Relaxed surfaces of Pd5Se2 (C2/c)

Miller indices refer to the conventional cell with roughly a = 13.9 Å, b = 6.1 Å, c = 5.6 Å, beta = 93.3°. A slab's termination, or an adsorbate's site, needn't be the most stable one. Unless it was free, the lattice is the bulk crystal's, which may come from another functional.

A (100) slab (20 Pd and 8 Se atoms), relaxed in r2SCAN with the first 14 atoms held:
28
Lattice="5.5361 0 0 0 6.0737 0 0 0 26.5561" pbc="T T F"
Pd 1.336 0.909 6.103
Pd 4.104 5.164 6.103
Se 4.794 1.075 7.333
Pd 3.032 2.725 7.344
Pd 0.264 3.349 7.344
Se 2.026 4.999 7.333
Pd 1.546 0.85 8.954
Pd 4.314 5.224 8.954
Pd 4.484 2.103 9.722
Pd 1.716 3.971 9.722
Se 1.123 1.988 11.149
Se 3.891 4.085 11.149
Pd 2.922 0.313 11.328
Pd 0.154 5.76 11.328
Pd 4.682 2.118 12.724
Pd 1.914 3.955 12.724
Pd 1.056 0.313 13.983
Pd 3.824 5.761 13.983
Se 2.757 1.979 14.403
Se 5.525 4.095 14.403
Pd 4.983 1.919 15.582
Pd 2.215 4.154 15.582
Pd 2.545 0.726 16.644
Pd 5.313 5.348 16.644
Pd 0.886 2.752 17.678
Pd 3.655 3.322 17.678
Se 4.638 1.131 18.139
Se 1.87 4.943 18.139

A (100) slab (20 Pd and 8 Se atoms), relaxed in r2SCAN with the first 14 atoms held:
28
Lattice="5.5361 0 0 0 6.0737 0 0 0 26.5561" pbc="T T F"
Se 4.467 1.119 5.932
Se 1.699 4.955 5.932
Pd 0.763 2.71 6.3
Pd 3.531 3.364 6.3
Pd 2.414 0.734 7.409
Pd 5.182 5.34 7.409
Pd 4.812 2.022 8.428
Pd 2.044 4.052 8.428
Se 2.677 1.988 9.749
Se 5.445 4.085 9.749
Pd 0.878 0.313 9.928
Pd 3.646 5.76 9.928
Pd 4.668 2.071 11.328
Pd 1.9 4.003 11.328
Pd 2.761 0.346 12.554
Pd 5.529 5.728 12.554
Se 1.006 1.958 13.064
Se 3.774 4.116 13.064
Pd 4.302 1.979 14.22
Pd 1.534 4.095 14.22
Pd 1.421 0.621 15.101
Pd 4.189 5.453 15.101
Pd 2.732 2.791 16.387
Pd 5.5 3.283 16.387
Se 4.336 1.085 17
Se 1.568 4.988 17
Pd 1.039 1.159 17.857
Pd 3.807 4.915 17.857

A (100) slab with H added as an adsorbate (1 H, 40 Pd and 16 Se atoms), relaxed in r2SCAN with the first 28 atoms held:
57
Lattice="5.5361 6.0737 0 -5.5361 6.0737 0 0 0 26.5561" pbc="T T F"
Pd -1.432 5.164 6.103
Pd 4.104 5.164 6.103
Pd -4.2 6.983 6.103
Pd 1.336 6.983 6.103
Se -0.742 1.075 7.333
Pd 0.264 3.349 7.344
Se -3.51 4.999 7.333
Se 2.026 4.999 7.333
Se -0.742 7.148 7.333
Pd -2.504 8.798 7.344
Pd 3.032 8.798 7.344
Pd 0.264 9.423 7.344
Pd -1.222 5.224 8.954
Pd 4.314 5.224 8.954
Pd -3.99 6.923 8.954
Pd 1.546 6.923 8.954
Pd -1.052 2.103 9.722
Pd 1.716 3.971 9.722
Pd -1.052 8.176 9.722
Pd 1.716 10.045 9.722
Se 1.123 1.988 11.149
Se -1.645 4.085 11.149
Se 1.123 8.062 11.149
Se -1.645 10.159 11.149
Pd 0.154 5.76 11.328
Pd -2.614 6.387 11.328
Pd 2.922 6.387 11.328
Pd 0.154 11.834 11.328
Pd -0.861 2.105 12.729
Pd 1.917 3.959 12.738
Pd -0.872 8.183 12.723
Pd 1.893 10.04 12.728
Pd -1.75 5.752 13.999
Pd 3.788 5.765 13.995
Pd -4.521 6.382 14.018
Pd 1.014 6.38 14.003
Se -0.025 4.085 14.396
Se -2.796 8.047 14.386
Se 2.715 8.067 14.355
Se -0.052 10.162 14.4
Pd -0.617 1.935 15.601
Pd -3.369 4.132 15.599
Pd 2.223 4.134 15.626
Pd -0.593 8.013 15.603
Pd -0.304 5.317 16.578
Pd -3.05 6.762 16.625
Pd 2.465 6.847 16.58
Pd -0.358 11.359 16.626
Pd 0.735 2.85 17.728
Pd -1.97 3.333 17.735
Pd 0.822 8.835 17.726
Pd -1.988 9.224 17.807
H -3.332 8.041 17.92
Se -0.981 1.12 18.097
Se -3.775 4.947 18.145
Se 1.88 4.982 18.092
Se -0.791 7.105 18.19

A (100) slab with H added as an adsorbate (1 H, 40 Pd and 16 Se atoms), relaxed in r2SCAN with the first 28 atoms held:
57
Lattice="5.5361 6.0737 0 -5.5361 6.0737 0 0 0 26.5561" pbc="T T F"
Se -3.837 4.955 5.932
Se 1.699 4.955 5.932
Se -1.069 7.193 5.932
Se 4.467 7.193 5.932
Pd 0.763 2.71 6.3
Pd -2.005 3.364 6.3
Pd 0.763 8.783 6.3
Pd -2.005 9.438 6.3
Pd -0.354 5.34 7.409
Pd -3.122 6.808 7.409
Pd 2.414 6.808 7.409
Pd -0.354 11.414 7.409
Pd -0.724 2.022 8.428
Pd -3.492 4.052 8.428
Pd 2.044 4.052 8.428
Pd -0.724 8.096 8.428
Se -0.092 4.085 9.749
Se -2.86 8.062 9.749
Se 2.677 8.062 9.749
Se -0.092 10.159 9.749
Pd -1.89 5.76 9.928
Pd 3.646 5.76 9.928
Pd -4.658 6.387 9.928
Pd 0.878 6.387 9.928
Pd -0.868 2.071 11.328
Pd -3.636 4.003 11.328
Pd 1.9 4.003 11.328
Pd -0.868 8.145 11.328
Pd -2.706 6.468 12.486
Pd 0.152 5.766 12.594
Pd 0.017 11.833 12.704
Se -1.713 4.239 12.79
Pd 2.865 6.406 12.783
Se 1.113 2.05 12.901
Se 1.034 8.048 13.129
Se -1.581 10.352 13.891
Pd -1.058 2.382 14.121
Pd 1.822 10.115 14.27
Pd 1.52 3.979 14.406
Pd -1.152 7.882 14.35
H -2.297 6.477 14.858
Pd -4.005 6.693 14.952
Pd -1.158 5.14 15.094
Pd 1.403 6.543 15.251
Pd 4.306 6.256 15.446
Pd -0.227 9.823 16.126
Pd 2.75 8.647 16.391
Pd -2.916 8.642 16.491
Pd -0.032 2.872 16.662
Pd -0.556 7.251 17.125
Se 0.662 5.149 17.202
Pd 3.071 4.985 17.41
Pd -4.656 6.159 17.515
Pd -2.188 5.055 17.579
Se 4.18 7.151 17.801
Se 1.284 9.8 17.969
Se -2.626 7.324 18.444

A (100) slab with H added as an adsorbate (1 H, 40 Pd and 16 Se atoms), relaxed in r2SCAN with the first 28 atoms held:
57
Lattice="5.5361 6.0737 0 -5.5361 6.0737 0 0 0 26.5561" pbc="T T F"
Se -3.837 4.955 5.932
Se 1.699 4.955 5.932
Se -1.069 7.193 5.932
Se 4.467 7.193 5.932
Pd 0.763 2.71 6.3
Pd -2.005 3.364 6.3
Pd 0.763 8.783 6.3
Pd -2.005 9.438 6.3
Pd -0.354 5.34 7.409
Pd -3.122 6.808 7.409
Pd 2.414 6.808 7.409
Pd -0.354 11.414 7.409
Pd -0.724 2.022 8.428
Pd -3.492 4.052 8.428
Pd 2.044 4.052 8.428
Pd -0.724 8.096 8.428
Se -0.092 4.085 9.749
Se -2.86 8.062 9.749
Se 2.677 8.062 9.749
Se -0.092 10.159 9.749
Pd -1.89 5.76 9.928
Pd 3.646 5.76 9.928
Pd -4.658 6.387 9.928
Pd 0.878 6.387 9.928
Pd -0.868 2.071 11.328
Pd -3.636 4.003 11.328
Pd 1.9 4.003 11.328
Pd -0.868 8.145 11.328
Pd -0.035 11.79 12.48
Pd -0.008 5.652 12.579
Pd -2.683 6.397 12.563
Pd 2.711 6.403 12.594
Se 1.041 1.891 12.864
Se -1.777 10.19 13.082
Se -1.839 4.043 13.17
Se 0.919 7.976 13.28
Pd -1.107 1.863 14.168
Pd 1.548 3.855 14.239
Pd 1.463 10.28 14.277
Pd -1.293 8.133 14.412
Pd -3.987 6.87 15
Pd 4.433 5.377 15.062
Pd -1.293 5.512 15.1
Pd 1.493 6.341 15.17
Pd 2.632 8.727 16.033
H 1.068 2.056 16.342
Pd -0.271 3.302 16.306
Pd -0.087 9.383 16.551
Pd -2.834 8.932 16.661
Pd -3.21 5.167 17.026
Se -1.395 6.958 17.084
Se 1.351 4.871 17.181
Pd 0.25 0.846 17.415
Pd 3.602 5.48 17.655
Pd 1.11 7.214 17.806
Se 3.606 7.969 18.053
Se 0.384 10.772 18.42

A (100) slab (40 Pd and 16 Se atoms), relaxed in r2SCAN with the first 28 atoms held:
56
Lattice="5.5361 6.0737 0 -5.5361 6.0737 0 0 0 26.5561" pbc="T T F"
Se -3.837 4.955 5.932
Se 1.699 4.955 5.932
Se -1.069 7.193 5.932
Se 4.467 7.193 5.932
Pd 0.763 2.71 6.3
Pd -2.005 3.364 6.3
Pd 0.763 8.783 6.3
Pd -2.005 9.438 6.3
Pd -0.354 5.34 7.409
Pd -3.122 6.808 7.409
Pd 2.414 6.808 7.409
Pd -0.354 11.414 7.409
Pd -0.724 2.022 8.428
Pd -3.492 4.052 8.428
Pd 2.044 4.052 8.428
Pd -0.724 8.096 8.428
Se -0.092 4.085 9.749
Se -2.86 8.062 9.749
Se 2.677 8.062 9.749
Se -0.092 10.159 9.749
Pd -1.89 5.76 9.928
Pd 3.646 5.76 9.928
Pd -4.658 6.387 9.928
Pd 0.878 6.387 9.928
Pd -0.868 2.071 11.328
Pd -3.636 4.003 11.328
Pd 1.9 4.003 11.328
Pd -0.868 8.145 11.328
Pd -2.696 6.382 12.51
Pd 2.695 6.465 12.528
Pd -0.061 11.782 12.466
Pd -0.008 5.636 12.574
Se 1.026 1.889 12.879
Se 3.676 4.197 13.142
Se -1.848 4.056 13.213
Se 0.859 8.022 13.255
Pd -1.096 1.887 14.233
Pd -1.394 8.143 14.331
Pd 1.444 10.246 14.275
Pd 1.481 3.785 14.368
Pd -3.943 6.782 14.927
Pd 1.566 6.407 15.034
Pd 4.564 5.374 15.081
Pd -1.199 5.589 15.108
Pd 2.549 8.721 16.1
Pd -0.414 3.305 16.497
Pd -0.192 9.159 16.561
Se 1.499 4.667 16.836
Pd -3.039 8.526 16.795
Pd -3.087 5.218 16.993
Se -1.23 6.905 17.194
Pd 0.22 0.783 17.257
Pd 3.655 5.249 17.629
Pd 1.238 6.907 17.768
Se 3.642 7.817 18.038
Se 0.49 10.715 18.276

A (100) slab with O2H added as an adsorbate (1 H, 2 O, 40 Pd and 16 Se atoms), relaxed in r2SCAN with the first 28 atoms held:
59
Lattice="5.5361 6.0737 0 -5.5361 6.0737 0 0 0 26.5561" pbc="T T F"
Se -3.837 4.955 5.932
Se 1.699 4.955 5.932
Se -1.069 7.193 5.932
Se 4.467 7.193 5.932
Pd 0.763 2.71 6.3
Pd -2.005 3.364 6.3
Pd 0.763 8.783 6.3
Pd -2.005 9.438 6.3
Pd -0.354 5.34 7.409
Pd -3.122 6.808 7.409
Pd 2.414 6.808 7.409
Pd -0.354 11.414 7.409
Pd -0.724 2.022 8.428
Pd -3.492 4.052 8.428
Pd 2.044 4.052 8.428
Pd -0.724 8.096 8.428
Se -0.092 4.085 9.749
Se -2.86 8.062 9.749
Se 2.677 8.062 9.749
Se -0.092 10.159 9.749
Pd -1.89 5.76 9.928
Pd 3.646 5.76 9.928
Pd -4.658 6.387 9.928
Pd 0.878 6.387 9.928
Pd -0.868 2.071 11.328
Pd -3.636 4.003 11.328
Pd 1.9 4.003 11.328
Pd -0.868 8.145 11.328
Pd 0.001 5.768 12.568
Pd -2.778 6.399 12.567
Pd 2.832 6.395 12.589
Pd 0.034 11.747 12.59
Se 1.085 8.048 12.929
Se 0.984 1.953 13.038
Se -1.762 10.167 13.085
Se -1.73 4.181 13.161
Pd -1.132 8 14.146
Pd 1.463 4.12 14.191
Pd -1.219 2.005 14.266
Pd 1.597 10.012 14.358
Pd -4.19 6.658 15.045
Pd 4.228 5.433 15.128
Pd 1.386 6.762 15.077
Pd -1.388 5.513 15.281
Pd -2.773 8.793 16.128
Pd -0.004 3.187 16.5
Pd 0.025 9.018 16.451
Pd 2.83 8.502 16.619
Se 1.696 4.93 16.7
Se -3.839 4.676 16.796
Se 4.634 6.941 17.161
Se -1.454 7.101 17.3
Pd 3.827 4.657 17.783
Pd -4.053 6.989 17.807
Pd -1.85 4.707 18.046
Pd 0.942 6.881 17.983
H 0.409 4.03 19.306
O -0.239 4.711 19.556
O 0.579 5.885 19.711

A (100) slab with O2H added as an adsorbate (1 H, 2 O, 40 Pd and 16 Se atoms), relaxed in r2SCAN with the first 28 atoms held:
59
Lattice="5.5361 6.0737 0 -5.5361 6.0737 0 0 0 26.5561" pbc="T T F"
Se -3.837 4.955 5.932
Se 1.699 4.955 5.932
Se -1.069 7.193 5.932
Se 4.467 7.193 5.932
Pd 0.763 2.71 6.3
Pd -2.005 3.364 6.3
Pd 0.763 8.783 6.3
Pd -2.005 9.438 6.3
Pd -0.354 5.34 7.409
Pd -3.122 6.808 7.409
Pd 2.414 6.808 7.409
Pd -0.354 11.414 7.409
Pd -0.724 2.022 8.428
Pd -3.492 4.052 8.428
Pd 2.044 4.052 8.428
Pd -0.724 8.096 8.428
Se -0.092 4.085 9.749
Se -2.86 8.062 9.749
Se 2.677 8.062 9.749
Se -0.092 10.159 9.749
Pd -1.89 5.76 9.928
Pd 3.646 5.76 9.928
Pd -4.658 6.387 9.928
Pd 0.878 6.387 9.928
Pd -0.868 2.071 11.328
Pd -3.636 4.003 11.328
Pd 1.9 4.003 11.328
Pd -0.868 8.145 11.328
Pd 2.698 6.414 12.503
Pd -0.006 11.844 12.541
Pd -0.015 5.683 12.6
Pd -2.743 6.441 12.589
Se 1.011 1.971 13.019
Se 0.98 8.078 13.024
Se -1.731 10.238 13.065
Se -1.834 4.174 13.204
Pd -1.279 1.93 14.112
Pd 1.417 10.216 14.243
Pd 1.623 4.004 14.286
Pd -1.211 8.119 14.264
Pd 1.361 6.709 15.024
Pd -4.213 6.736 15.122
Pd -1.365 5.531 15.229
Pd 4.152 5.496 15.155
Pd -0.054 3.082 16.249
Pd 2.712 8.86 16.202
Pd -2.747 8.571 16.542
Pd 0.011 9.28 16.545
Se 1.629 4.764 16.701
Se -4.036 5.129 17.013
Se 4.11 7.103 17.171
Se -0.997 6.998 17.251
Pd 1.437 6.997 17.785
Pd -1.873 4.66 17.902
Pd 3.705 4.765 17.879
Pd 0.886 1.176 18.104
O 0.744 2.805 19.307
O -0.477 3.58 19.417
H -1.023 3.012 19.977

A (100) slab with O2H added as an adsorbate (1 H, 2 O, 40 Pd and 16 Se atoms), relaxed in r2SCAN with the first 28 atoms held:
59
Lattice="5.5361 6.0737 0 -5.5361 6.0737 0 0 0 26.5561" pbc="T T F"
Se -3.837 4.955 5.932
Se 1.699 4.955 5.932
Se -1.069 7.193 5.932
Se 4.467 7.193 5.932
Pd 0.763 2.71 6.3
Pd -2.005 3.364 6.3
Pd 0.763 8.783 6.3
Pd -2.005 9.438 6.3
Pd -0.354 5.34 7.409
Pd -3.122 6.808 7.409
Pd 2.414 6.808 7.409
Pd -0.354 11.414 7.409
Pd -0.724 2.022 8.428
Pd -3.492 4.052 8.428
Pd 2.044 4.052 8.428
Pd -0.724 8.096 8.428
Se -0.092 4.085 9.749
Se -2.86 8.062 9.749
Se 2.677 8.062 9.749
Se -0.092 10.159 9.749
Pd -1.89 5.76 9.928
Pd 3.646 5.76 9.928
Pd -4.658 6.387 9.928
Pd 0.878 6.387 9.928
Pd -0.868 2.071 11.328
Pd -3.636 4.003 11.328
Pd 1.9 4.003 11.328
Pd -0.868 8.145 11.328
Pd 0.013 5.763 12.59
Pd -2.756 6.402 12.586
Pd 2.831 6.393 12.595
Pd 0.056 11.765 12.589
Se 1.092 8.056 12.926
Se 1.005 1.964 13.008
Se -1.73 10.167 13.043
Se -1.725 4.181 13.181
Pd 1.516 4.103 14.2
Pd -1.109 8.034 14.162
Pd -1.2 1.995 14.25
Pd 1.596 10.035 14.36
Pd 4.246 5.395 15.108
Pd -4.192 6.716 15.057
Pd 1.379 6.778 15.085
Pd -1.38 5.535 15.283
Pd -2.719 8.787 16.18
Pd 0.008 3.203 16.458
Pd 0.066 9.058 16.515
Pd 2.868 8.481 16.618
Se 1.735 4.913 16.651
Se -3.776 4.722 16.769
Se 4.686 6.945 17.11
Se -1.382 7.088 17.341
Pd 3.836 4.722 17.803
Pd -4.019 6.974 17.829
Pd 1.052 6.886 17.94
Pd -1.785 4.664 18.059
O -0.297 4.404 19.416
O 0.499 5.569 19.746
H -0.082 6.044 20.359

A (100) slab (40 Pd and 16 Se atoms), relaxed in r2SCAN with the first 28 atoms held:
56
Lattice="5.5361 6.0737 0 -5.5361 6.0737 0 0 0 26.5561" pbc="T T F"
Se -3.837 4.955 5.932
Se 1.699 4.955 5.932
Se -1.069 7.193 5.932
Se 4.467 7.193 5.932
Pd 0.763 2.71 6.3
Pd -2.005 3.364 6.3
Pd 0.763 8.783 6.3
Pd -2.005 9.438 6.3
Pd -0.354 5.34 7.409
Pd -3.122 6.808 7.409
Pd 2.414 6.808 7.409
Pd -0.354 11.414 7.409
Pd -0.724 2.022 8.428
Pd -3.492 4.052 8.428
Pd 2.044 4.052 8.428
Pd -0.724 8.096 8.428
Se -0.092 4.085 9.749
Se -2.86 8.062 9.749
Se 2.677 8.062 9.749
Se -0.092 10.159 9.749
Pd -1.89 5.76 9.928
Pd 3.646 5.76 9.928
Pd -4.658 6.387 9.928
Pd 0.878 6.387 9.928
Pd -0.868 2.071 11.328
Pd -3.636 4.003 11.328
Pd 1.9 4.003 11.328
Pd -0.868 8.145 11.328
Pd -2.799 6.458 12.443
Pd 0.03 5.747 12.541
Pd 2.777 6.401 12.513
Pd 0 11.817 12.641
Se -1.756 4.148 12.994
Se 0.979 8.098 12.98
Se 0.979 2.027 13.121
Se 3.752 4.174 13.4
Pd -1.312 2.013 14.228
Pd -1.159 7.912 14.299
Pd 1.677 10.148 14.29
Pd 1.498 4.167 14.417
Pd 1.562 6.843 14.947
Pd -3.765 6.696 14.956
Pd -1.119 5.223 15.064
Pd 4.557 5.67 15.31
Pd -2.798 8.793 16.35
Pd -0.063 9.39 16.277
Pd -0.033 2.94 16.496
Pd 2.687 8.706 16.509
Pd 2.407 5.315 16.928
Pd -0.11 6.842 17.078
Se 4.243 6.966 17.386
Pd -4.428 6.385 17.483
Pd -2.021 5.036 17.625
Se 0.43 4.665 18.123
Se 1.341 10.089 18.063
Se -2.217 7.434 18.199

A (100) slab with H added as an adsorbate (1 H, 40 Pd and 16 Se atoms), relaxed in r2SCAN with the first 28 atoms held:
57
Lattice="5.5361 6.0737 0 -5.5361 6.0737 0 0 0 26.5561" pbc="T T F"
Se -3.837 4.955 5.932
Se 1.699 4.955 5.932
Se -1.069 7.193 5.932
Se 4.467 7.193 5.932
Pd 0.763 2.71 6.3
Pd -2.005 3.364 6.3
Pd 0.763 8.783 6.3
Pd -2.005 9.438 6.3
Pd -0.354 5.34 7.409
Pd -3.122 6.808 7.409
Pd 2.414 6.808 7.409
Pd -0.354 11.414 7.409
Pd -0.724 2.022 8.428
Pd -3.492 4.052 8.428
Pd 2.044 4.052 8.428
Pd -0.724 8.096 8.428
Se -0.092 4.085 9.749
Se -2.86 8.062 9.749
Se 2.677 8.062 9.749
Se -0.092 10.159 9.749
Pd -1.89 5.76 9.928
Pd 3.646 5.76 9.928
Pd -4.658 6.387 9.928
Pd 0.878 6.387 9.928
Pd -0.868 2.071 11.328
Pd -3.636 4.003 11.328
Pd 1.9 4.003 11.328
Pd -0.868 8.145 11.328
Pd -2.753 6.439 12.477
Pd 2.794 6.399 12.525
Pd 0.056 5.745 12.572
Pd 0.006 11.829 12.619
Se -1.742 4.148 13.009
Se 0.997 8.104 12.975
Se 1.022 2.033 13.051
Se 3.773 4.166 13.386
Pd -1.243 2.028 14.226
Pd -1.134 7.914 14.312
Pd 1.665 10.207 14.268
Pd 1.524 4.117 14.43
Pd -3.82 6.757 14.96
Pd 1.61 6.799 14.951
Pd -1.135 5.192 15.1
Pd 4.547 5.653 15.284
H 1.095 7.978 16.209
Pd -0.026 9.425 16.329
Pd -2.734 8.78 16.378
Pd 0.028 2.906 16.513
Pd 2.759 8.791 16.47
Pd 2.422 5.28 16.956
Pd -0.096 6.819 17.123
Se 4.272 6.939 17.36
Pd -4.385 6.399 17.512
Pd -1.975 5.046 17.707
Se 1.389 10.138 18.145
Se 0.447 4.616 18.161
Se -2.199 7.45 18.262

A (100) slab with H added as an adsorbate (1 H, 40 Pd and 16 Se atoms), relaxed in r2SCAN with the first 28 atoms held:
57
Lattice="5.5361 6.0737 0 -5.5361 6.0737 0 0 0 26.5561" pbc="T T F"
Se -3.837 4.955 5.932
Se 1.699 4.955 5.932
Se -1.069 7.193 5.932
Se 4.467 7.193 5.932
Pd 0.763 2.71 6.3
Pd -2.005 3.364 6.3
Pd 0.763 8.783 6.3
Pd -2.005 9.438 6.3
Pd -0.354 5.34 7.409
Pd -3.122 6.808 7.409
Pd 2.414 6.808 7.409
Pd -0.354 11.414 7.409
Pd -0.724 2.022 8.428
Pd -3.492 4.052 8.428
Pd 2.044 4.052 8.428
Pd -0.724 8.096 8.428
Se -0.092 4.085 9.749
Se -2.86 8.062 9.749
Se 2.677 8.062 9.749
Se -0.092 10.159 9.749
Pd -1.89 5.76 9.928
Pd 3.646 5.76 9.928
Pd -4.658 6.387 9.928
Pd 0.878 6.387 9.928
Pd -0.868 2.071 11.328
Pd -3.636 4.003 11.328
Pd 1.9 4.003 11.328
Pd -0.868 8.145 11.328
Pd -2.784 6.457 12.447
Pd 0.047 5.737 12.538
Pd 2.776 6.412 12.515
Pd 0.017 11.807 12.646
Se -1.756 4.152 12.986
Se 0.968 8.107 12.983
Se 0.967 2.014 13.13
Se 3.733 4.193 13.353
Pd -1.354 2.026 14.234
Pd -1.179 7.957 14.304
Pd 1.7 10.104 14.324
Pd 1.504 4.117 14.455
Pd -3.759 6.673 14.946
Pd 1.499 6.789 14.924
Pd -1.121 5.259 15.04
Pd 4.61 5.714 15.309
Pd -0.089 9.406 16.333
Pd -0.094 2.95 16.473
Pd -2.862 8.714 16.451
Pd 2.599 8.593 16.568
H -1.747 10.021 16.725
Pd 2.467 5.334 16.921
Pd -0.121 6.833 17.1
Se 4.308 6.993 17.407
Pd -4.393 6.303 17.475
Pd -1.991 4.949 17.596
Se 0.479 4.654 18.099
Se 1.376 10.03 18.139
Se -2.226 7.302 18.284
